Relaxed crystal structures

Y3InO6 (R-3), relaxed in PBE0:
{"group": "R-3", "cell": {"a": 9.496, "c": 11.058}, "sites": [["Y", "18f", 0.0408, 0.2665, 0.2067], ["In", "3a", 0, 0, 0], ["In", "3b", 0, 0, 0.5], ["O", "18f", 0.0272, 0.214, 0.4029], ["O", "18f", 0.0279, 0.1871, 0.8751]]}
